Relaxed surfaces of Lu2FeCo2 (Immm)

Miller indices refer to the conventional cell with roughly a = 3.9 Å, b = 5.2 Å, c = 8.3 Å. A slab's termination, or an adsorbate's site, needn't be the most stable one. Unless it was free, the lattice is the bulk crystal's, which may come from another functional.

A (112) slab (20 Co, 10 Fe and 20 Lu atoms), relaxed in r2SCAN:
50
Lattice="6.4968 0 0 -1.7175 10.384 0 0 0 26.3771" pbc="T T F"
Co 3.533 1.373 7.79
Co 2.674 6.565 7.79
Lu 5.573 3.273 7.935
Lu 4.714 8.465 7.935
Fe 1.199 0.923 8.362
Fe 0.341 6.115 8.362
Lu 2.368 3.826 8.453
Lu 1.509 9.018 8.453
Co 5.402 0.488 8.803
Co 4.544 5.68 8.803
Co 0.278 4.593 10.106
Co -0.581 9.785 10.106
Lu 3.281 1.343 10.442
Lu 2.422 6.535 10.442
Fe 4.46 4.225 10.675
Fe 3.601 9.417 10.675
Lu 0.014 1.943 10.91
Lu -0.844 7.135 10.91
Co 2.158 3.813 11.277
Co 1.299 9.005 11.277
Co 4.359 2.797 12.617
Co 3.5 7.989 12.617
Lu 0.002 4.627 12.953
Lu -0.856 9.819 12.953
Fe 2.054 2.357 13.189
Fe 1.195 7.549 13.189
Lu 4.105 0.086 13.424
Lu 3.246 5.278 13.424
Co -0.252 1.916 13.76
Co -1.11 7.108 13.76
Co 1.949 0.9 15.1
Co 1.09 6.092 15.1
Lu 4.093 2.771 15.467
Lu 3.234 7.963 15.467
Fe 6.144 0.488 15.702
Fe 5.286 5.68 15.702
Lu 0.827 3.371 15.935
Lu -0.032 8.563 15.935
Co 3.829 0.12 16.272
Co 2.97 5.312 16.272
Co 5.202 4.225 17.574
Co 4.343 9.417 17.574
Lu 1.74 0.887 17.924
Lu 0.881 6.079 17.924
Fe 2.908 3.79 18.015
Fe 2.049 8.982 18.015
Lu 5.031 1.44 18.442
Lu 4.173 6.632 18.442
Co 0.574 3.34 18.587
Co -0.285 8.532 18.587

A (001) slab (8 Co, 4 Fe and 8 Lu atoms), relaxed in r2SCAN:
20
Lattice="3.9402 0 0 0 5.1656 0 0 0 31.0202" pbc="T T F"
Lu 1.97 2.583 7.724
Co 0 1.369 9.218
Co 0 3.797 9.218
Fe 1.97 0 9.355
Lu 1.97 2.583 10.946
Lu 0 0 11.75
Co 1.97 1.186 13.431
Co 1.97 3.98 13.431
Fe 0 2.583 13.452
Lu 0 0 15.123
Lu 1.97 2.583 15.898
Fe 1.97 0 17.568
Co 0 1.397 17.59
Co 0 3.769 17.59
Lu 1.97 2.583 19.27
Lu 0 0 20.074
Fe 0 2.583 21.664
Co 1.97 1.214 21.802
Co 1.97 3.951 21.802
Lu 0 0 23.296

A (121) slab (20 Co, 10 Fe and 20 Lu atoms), relaxed in r2SCAN:
50
Lattice="9.1703 0 0 -3.3859 8.7931 0 0 0 24.4484" pbc="T T F"
Lu 2.154 0.994 7.641
Lu 5.046 5.39 7.641
Co 7.467 3.616 8.048
Co 1.188 8.013 8.048
Fe 8.363 1.404 8.261
Co 3.027 3.577 8.334
Fe 2.085 5.801 8.261
Co 5.919 7.974 8.334
Lu 5.325 2.059 8.4
Lu -0.953 6.456 8.4
Lu 0.538 3.69 9.623
Lu 3.43 8.086 9.623
Co 2.914 2.125 10.078
Fe 6.637 4.283 10.095
Co 5.806 6.521 10.078
Fe 0.359 8.679 10.095
Co 7.436 1.98 10.293
Co 1.158 6.376 10.293
Lu 0.684 0.493 10.577
Lu 3.577 4.889 10.577
Lu 5.108 2.214 11.804
Lu -1.17 6.61 11.804
Co 7.456 0.644 12.184
Fe 2.046 2.802 12.224
Co 1.177 5.041 12.184
Fe 4.938 7.198 12.224
Co 2.914 0.562 12.265
Co 5.806 4.959 12.265
Lu -1.017 3.39 12.644
Lu 1.875 7.786 12.644
Lu 0.515 0.714 13.871
Lu 3.407 5.111 13.871
Co 5.825 3.623 14.155
Co -0.453 8.02 14.155
Fe 6.624 1.321 14.353
Co 1.178 3.479 14.37
Fe 0.346 5.717 14.353
Co 4.07 7.875 14.37
Lu 3.553 1.913 14.826
Lu 6.445 6.31 14.826
Lu -1.233 3.544 16.048
Lu 1.659 7.941 16.048
Co 1.065 2.026 16.115
Co 3.957 6.423 16.115
Fe 4.898 4.199 16.188
Fe -1.38 8.596 16.188
Co 5.795 1.987 16.4
Co -0.483 6.383 16.4
Lu 8.215 0.213 16.807
Lu 1.937 4.609 16.807

A (011) slab (12 Co, 6 Fe and 12 Lu atoms), relaxed in r2SCAN:
30
Lattice="3.9402 0 0 0 9.7597 0 0 0 26.6103" pbc="T T F"
Lu 1.97 2.691 7.553
Lu 0 7.571 7.553
Co 0 4.751 7.933
Co 1.97 9.631 7.933
Fe 0 0.567 8.984
Fe 1.97 5.447 8.984
Co 1.97 1.422 10.078
Co 0 6.302 10.078
Lu 0 3.408 10.177
Lu 1.97 8.288 10.177
Lu 0 0.543 12.003
Lu 1.97 5.423 12.003
Co 1.97 2.58 12.129
Co 0 7.46 12.129
Fe 0 3.322 13.305
Fe 1.97 8.202 13.305
Co 1.97 4.064 14.482
Co 0 8.944 14.482
Lu 1.97 1.221 14.607
Lu 0 6.101 14.607
Lu 0 3.236 16.433
Lu 1.97 8.116 16.433
Co 0 0.343 16.532
Co 1.97 5.223 16.532
Fe 1.97 1.197 17.627
Fe 0 6.077 17.627
Co 0 1.893 18.678
Co 1.97 6.773 18.678
Lu 1.97 3.953 19.058
Lu 0 8.833 19.058

A (015) slab (28 Co, 14 Fe and 28 Lu atoms), relaxed in r2SCAN:
70
Lattice="3.9402 0 0 0 27.1229 0 0 0 26.3241" pbc="T T F"
Lu 1.97 12.948 7.776
Lu 0 26.509 7.776
Co 0 8.925 8.104
Co 1.97 22.486 8.104
Fe 1.97 10.062 8.643
Fe 0 23.623 8.643
Co 0 11.405 8.858
Co 1.97 24.966 8.858
Lu 0 3.942 9.241
Lu 1.97 6.999 9.162
Lu 1.97 17.503 9.241
Lu 0 20.56 9.162
Co 1.97 0.071 9.573
Co 0 13.632 9.573
Fe 0 1.21 10.199
Fe 1.97 14.771 10.199
Co 1.97 2.52 10.504
Co 0 16.081 10.504
Lu 0 9.163 10.736
Lu 1.97 22.725 10.736
Lu 1.97 11.882 10.853
Lu 0 25.443 10.853
Co 1.97 4.805 11.014
Co 0 18.367 11.014
Fe 0 6.122 11.43
Fe 1.97 19.684 11.43
Co 1.97 7.447 11.889
Co 0 21.009 11.889
Lu 1.97 0.455 12.45
Lu 0 14.016 12.45
Lu 0 3.142 12.463
Lu 1.97 16.703 12.463
Co 1.97 9.704 12.702
Co 0 23.265 12.702
Fe 0 11.033 13.162
Fe 1.97 24.595 13.162
Co 1.97 12.363 13.623
Co 0 25.924 13.623
Lu 1.97 5.364 13.861
Lu 0 8.05 13.874
Lu 0 18.925 13.861
Lu 1.97 21.612 13.874
Co 0 1.058 14.435
Co 1.97 14.619 14.435
Fe 1.97 2.383 14.894
Fe 0 15.944 14.894
Co 0 3.7 15.31
Co 1.97 17.262 15.31
Lu 1.97 10.185 15.471
Lu 0 23.746 15.471
Lu 0 12.903 15.588
Lu 1.97 26.465 15.588
Co 0 5.986 15.82
Co 1.97 19.547 15.82
Fe 1.97 7.295 16.125
Fe 0 20.857 16.125
Co 0 8.435 16.752
Co 1.97 21.996 16.752
Lu 1.97 4.563 17.083
Lu 0 18.125 17.083
Lu 0 1.506 17.162
Lu 1.97 15.068 17.162
Co 0 10.662 17.466
Co 1.97 24.223 17.466
Fe 1.97 12.005 17.681
Fe 0 25.567 17.681
Co 0 13.142 18.22
Co 1.97 26.704 18.22
Lu 1.97 9.119 18.548
Lu 0 22.68 18.548

A (100) slab (12 Co, 6 Fe and 12 Lu atoms), relaxed in r2SCAN:
30
Lattice="5.1656 0 0 0 8.2807 0 0 0 25.0904" pbc="T T F"
Lu 2.583 1.719 7.568
Lu 2.583 6.561 7.568
Fe 0 0 7.756
Co 1.223 4.14 7.774
Co 3.942 4.14 7.774
Co 1.437 0 9.52
Co 3.728 0 9.52
Lu 0 2.466 9.578
Lu 0 5.814 9.578
Fe 2.583 4.14 9.663
Fe 0 0 11.52
Lu 2.583 1.687 11.555
Co 1.186 4.14 11.616
Co 3.979 4.14 11.616
Lu 2.583 6.594 11.555
Co 1.396 0 13.475
Co 3.769 0 13.475
Lu 0 2.454 13.535
Lu 0 5.827 13.535
Fe 2.583 4.14 13.57
Fe 0 0 15.427
Lu 2.583 1.674 15.513
Lu 2.583 6.607 15.513
Co 1.146 4.14 15.57
Co 4.02 4.14 15.57
Co 1.359 0 17.316
Co 3.806 0 17.316
Fe 2.583 4.14 17.335
Lu 0 2.421 17.523
Lu 0 5.86 17.523

A (013) slab (20 Co, 10 Fe and 20 Lu atoms), relaxed in r2SCAN:
50
Lattice="3.9402 0 0 0 17.5704 0 0 0 26.2974" pbc="T T F"
Co 1.97 7.815 7.826
Co 0 16.6 7.826
Lu 1.97 2.84 7.977
Lu 0 11.625 7.977
Lu 0 5.782 8.513
Lu 1.97 14.567 8.513
Fe 0 8.781 8.571
Fe 1.97 17.566 8.571
Co 0 1.298 8.972
Co 1.97 10.083 8.972
Co 0 3.403 9.928
Co 1.97 12.189 9.928
Lu 1.97 7.618 10.486
Lu 0 16.403 10.486
Fe 1.97 4.583 10.622
Fe 0 13.369 10.622
Lu 1.97 1.518 11
Lu 0 10.303 11
Co 0 5.779 11.339
Co 1.97 14.565 11.339
Co 0 7.841 12.524
Co 1.97 16.626 12.524
Lu 0 3.421 12.854
Lu 1.97 12.206 12.854
Fe 0 0.327 13.149
Fe 1.97 9.112 13.149
Lu 1.97 6.018 13.444
Lu 0 14.803 13.444
Co 1.97 1.598 13.773
Co 0 10.383 13.773
Co 1.97 3.659 14.959
Co 0 12.444 14.959
Lu 0 7.921 15.297
Lu 1.97 16.706 15.297
Fe 0 4.855 15.676
Fe 1.97 13.64 15.676
Lu 0 1.82 15.812
Lu 1.97 10.606 15.812
Co 1.97 6.035 16.37
Co 0 14.82 16.37
Co 1.97 8.141 17.326
Co 0 16.926 17.326
Fe 1.97 0.658 17.726
Fe 0 9.443 17.726
Lu 1.97 3.656 17.784
Lu 0 12.442 17.784
Lu 0 6.599 18.321
Lu 1.97 15.384 18.321
Co 0 1.623 18.471
Co 1.97 10.409 18.471

A (015) slab (28 Co, 14 Fe and 28 Lu atoms), relaxed in r2SCAN with the first 28 atoms held:
70
Lattice="3.9402 0 0 0 27.1229 0 0 0 27.9012" pbc="T T F"
Co 1.97 7.447 12.012
Co 0 21.009 12.012
Lu 1.97 0.444 12.351
Lu 0 3.142 12.396
Lu 0 14.006 12.351
Lu 1.97 16.704 12.396
Co 1.97 9.7 12.735
Co 0 23.262 12.735
Fe 0 11.033 13.162
Fe 1.97 24.595 13.162
Co 1.97 12.366 13.589
Co 0 25.928 13.589
Lu 1.97 5.363 13.928
Lu 0 18.925 13.928
Lu 0 8.061 13.973
Lu 1.97 21.623 13.973
Co 0 1.058 14.312
Co 1.97 14.619 14.312
Fe 1.97 2.391 14.739
Fe 0 15.952 14.739
Co 0 3.724 15.167
Co 1.97 17.285 15.167
Lu 1.97 10.282 15.505
Lu 0 12.98 15.55
Lu 0 23.844 15.505
Lu 1.97 26.542 15.55
Co 0 5.977 15.889
Co 1.97 19.538 15.889
Lu 0 26.485 7.748
Co 1.97 22.476 8.156
Fe 0 23.609 8.679
Co 1.97 24.961 8.867
Lu 1.97 17.545 9.207
Lu 0 20.572 9.226
Lu 0 4.208 9.322
Co 1.97 0.082 9.539
Co 0 13.678 9.741
Fe 0 1.283 10.094
Fe 1.97 14.802 10.258
Co 1.97 2.601 10.386
Co 0 16.171 10.433
Lu 0 8.849 10.811
Lu 1.97 22.728 10.795
Lu 0 25.452 10.829
Lu 1.97 11.803 10.857
Co 0 18.421 11.019
Co 1.97 4.887 11.103
Fe 1.97 19.713 11.496
Fe 0 6.08 11.686
Fe 1.97 7.344 16.215
Fe 0 20.834 16.405
Co 0 8.537 16.798
Co 1.97 22.126 16.883
Lu 0 1.621 17.045
Lu 1.97 4.575 17.09
Lu 1.97 15.095 17.073
Lu 0 17.819 17.107
Co 0 10.824 17.516
Co 1.97 24.376 17.468
Fe 0 25.745 17.644
Fe 1.97 12.142 17.807
Co 1.97 26.869 18.161
Co 0 13.343 18.362
Lu 1.97 9.216 18.579
Lu 1.97 19.974 18.676
Lu 0 23.002 18.694
Co 0 15.586 19.034
Fe 1.97 16.938 19.223
Co 0 18.071 19.746
Lu 1.97 14.061 20.153

A (132) slab (28 Co, 14 Fe and 28 Lu atoms), relaxed in r2SCAN:
70
Lattice="10.5251 0 0 -3.5648 10.861 0 0 0 25.0092" pbc="T T F"
Co 1.122 10.655 7.811
Co 6.384 10.655 7.811
Lu -1.665 9.504 7.933
Lu 3.598 9.504 7.933
Lu -0.579 4.508 8.214
Lu 4.684 4.508 8.214
Fe 0.76 1.638 8.286
Fe 6.023 1.638 8.286
Co 2.052 3.646 8.771
Co 7.314 3.646 8.771
Co -0.483 7.316 9.213
Co 4.779 7.316 9.213
Lu 2.103 6.38 9.271
Lu 7.365 6.38 9.271
Lu 3.356 1.267 9.586
Lu 8.618 1.267 9.586
Fe 0.934 9.216 9.601
Fe 6.197 9.216 9.601
Co 0.795 0.172 10.063
Co 6.058 0.172 10.063
Co 3.342 3.98 10.608
Co 8.605 3.98 10.608
Lu 0.67 2.929 10.902
Lu 5.932 2.929 10.902
Fe -0.537 5.862 11.01
Fe 4.725 5.862 11.01
Lu -1.7 8.725 11.155
Lu 3.562 8.725 11.155
Co 0.945 7.732 11.499
Co 6.208 7.732 11.499
Co 1.861 0.6 12.079
Co 7.123 0.6 12.079
Lu 0.904 10.45 12.392
Lu 6.167 10.45 12.392
Fe 3.273 2.504 12.505
Fe 8.535 2.504 12.505
Lu 2.076 5.418 12.617
Lu 7.339 5.418 12.617
Co -0.578 4.407 12.93
Co 4.685 4.407 12.93
Co 2.035 8.136 13.511
Co 7.298 8.136 13.511
Lu -0.581 7.143 13.854
Lu 4.681 7.143 13.854
Fe -1.745 10.006 14
Fe 3.518 10.006 14
Lu 0.613 2.078 14.107
Lu 5.876 2.078 14.107
Co 3.203 1.027 14.401
Co 8.466 1.027 14.401
Co 0.488 4.836 14.946
Co 5.75 4.836 14.946
Lu 3.19 3.74 15.423
Lu 8.452 3.74 15.423
Fe 2.047 6.652 15.408
Fe 7.309 6.652 15.408
Lu 0.878 9.488 15.738
Lu 6.141 9.488 15.738
Co -1.799 8.552 15.796
Co 3.464 8.552 15.796
Co 4.494 1.361 16.238
Co 9.756 1.361 16.238
Fe 0.522 3.369 16.723
Fe 5.785 3.369 16.723
Lu 1.861 0.5 16.795
Lu 7.124 0.5 16.795
Lu -0.617 6.364 17.077
Lu 4.645 6.364 17.077
Co 1.859 5.213 17.198
Co 7.122 5.213 17.198

A (102) slab (16 Co, 8 Fe and 16 Lu atoms), relaxed in r2SCAN:
40
Lattice="5.1656 0 0 0 11.431 0 0 0 25.7684" pbc="T T F"
Lu 2.583 5.904 7.715
Co 1.343 3.309 7.98
Co 3.822 3.309 7.98
Lu 2.583 0.784 8.138
Fe 2.583 9.02 8.131
Lu 0 10.184 9.051
Co 1.173 7.6 9.295
Co 3.993 7.6 9.295
Fe 0 1.895 9.385
Lu 0 5.034 9.656
Lu 2.583 3.159 10.421
Co 1.403 0.545 10.707
Co 3.762 0.545 10.707
Fe 2.583 6.277 10.733
Lu 2.583 9.414 10.999
Lu 0 7.483 11.877
Fe 0 10.641 12.118
Co 1.203 4.918 12.198
Co 3.963 4.918 12.198
Lu 0 2.347 12.433
Lu 2.583 0.426 13.335
Co 1.38 9.286 13.57
Co 3.786 9.286 13.57
Fe 2.583 3.563 13.65
Lu 2.583 6.721 13.891
Lu 0 4.79 14.769
Fe 0 7.928 15.035
Co 1.179 2.229 15.06
Co 3.986 2.229 15.06
Lu 0 11.045 15.347
Lu 2.583 9.171 16.112
Fe 2.583 0.878 16.383
Co 1.41 6.604 16.473
Co 3.756 6.604 16.473
Lu 2.583 4.02 16.717
Lu 0 1.989 17.63
Fe 0 5.184 17.637
Co 1.24 10.895 17.788
Co 3.926 10.895 17.788
Lu 0 8.301 18.052

A (012) slab (16 Co, 8 Fe and 16 Lu atoms), relaxed in r2SCAN:
40
Lattice="3.9402 0 0 0 13.2402 0 0 0 28.2984" pbc="T T F"
Co 1.97 11.705 7.861
Lu 0 9.541 8.269
Lu 0 2.208 8.686
Fe 0 12.531 8.772
Co 1.97 0.526 9.378
Co 0 7.065 9.403
Lu 1.97 5.037 9.712
Fe 1.97 8.062 10.234
Lu 1.97 11.124 10.472
Co 1.97 2.445 10.712
Co 0 9.227 11.039
Lu 0 0.434 11.448
Fe 0 3.489 11.598
Lu 0 6.501 11.98
Co 1.97 4.525 12.519
Co 0 11.037 12.523
Lu 1.97 9.014 13.063
Fe 1.97 12.148 13.368
Lu 1.97 1.946 13.651
Co 1.97 6.323 14.069
Co 0 0.016 14.229
Lu 0 4.394 14.647
Fe 0 7.431 14.931
Lu 0 10.565 15.235
Co 0 1.814 15.78
Co 1.97 8.542 15.776
Lu 1.97 13.078 16.319
Fe 1.97 2.85 16.701
Lu 1.97 5.905 16.851
Co 1.97 10.353 17.26
Co 0 3.895 17.586
Lu 0 8.455 17.827
Fe 0 11.518 18.065
Lu 0 1.303 18.586
Co 0 5.814 18.921
Co 1.97 12.514 18.896
Fe 1.97 7.048 19.527
Lu 1.97 4.131 19.613
Lu 1.97 10.038 20.029
Co 0 7.875 20.437

A (213) slab (28 Co, 14 Fe and 28 Lu atoms), relaxed in r2SCAN:
70
Lattice="10.5251 0 0 3.5954 10.4562 0 0 0 25.9601" pbc="T T F"
Lu 8.357 0.355 7.786
Fe 9.276 9.351 7.754
Lu 3.066 0.313 7.882
Co 6.912 2.712 8.198
Co 1.545 2.627 8.281
Co 5.663 0.897 8.768
Co 0.347 0.696 8.871
Lu 4.178 3.304 9.029
Lu 9.481 3.26 9.036
Lu 4.238 6.748 9.247
Lu 9.516 6.681 9.247
Fe 6.796 4.892 9.31
Fe 12.087 4.875 9.309
Co 7.92 9.047 9.544
Co 13.266 9.177 9.563
Co 6.807 7.111 10.206
Co 12.126 7.143 10.2
Lu 10.567 9.547 10.486
Lu 5.326 9.539 10.608
Fe 4.248 0.74 10.67
Fe 9.478 0.789 10.767
Lu 1.581 2.348 10.873
Lu 6.848 2.392 10.874
Co 5.318 4.815 11.08
Co 10.607 4.827 11.082
Co 4.194 2.841 11.858
Co 9.481 2.894 11.861
Lu 2.762 5.31 11.998
Lu 8.024 5.319 12.017
Fe 5.357 6.973 12.142
Fe 10.626 6.973 12.107
Lu 7.964 8.624 12.328
Lu 13.217 8.627 12.311
Co 2.898 0.626 12.666
Co 8.104 0.591 12.656
Co 5.348 9.12 13.304
Co 10.554 9.085 13.294
Lu 5.488 1.088 13.631
Lu 10.76 1.085 13.648
Fe 8.095 2.738 13.818
Fe 2.826 2.739 13.853
Lu 5.428 4.392 13.943
Lu 10.691 4.401 13.962
Co 3.972 6.817 14.098
Co 9.258 6.871 14.102
Co 2.845 4.884 14.878
Co 8.134 4.897 14.88
Lu 6.604 7.32 15.086
Lu 11.871 7.363 15.087
Fe 3.974 8.922 15.193
Fe 9.204 8.972 15.29
Lu 8.126 0.172 15.352
Lu 2.885 0.164 15.474
Co 1.326 2.568 15.76
Co 6.645 2.6 15.754
Co 0.186 0.534 16.397
Co 5.532 0.665 16.416
Lu 3.936 3.031 16.713
Lu 9.215 2.963 16.713
Fe 6.656 4.819 16.65
Fe 11.891 4.836 16.651
Lu 9.274 6.408 16.931
Lu 3.971 6.452 16.924
Co 13.106 9.016 17.089
Co 7.79 8.814 17.192
Co 11.907 7.084 17.679
Co 6.54 6.999 17.762
Lu 10.386 9.398 18.078
Fe 4.176 0.36 18.206
Lu 5.095 9.356 18.174
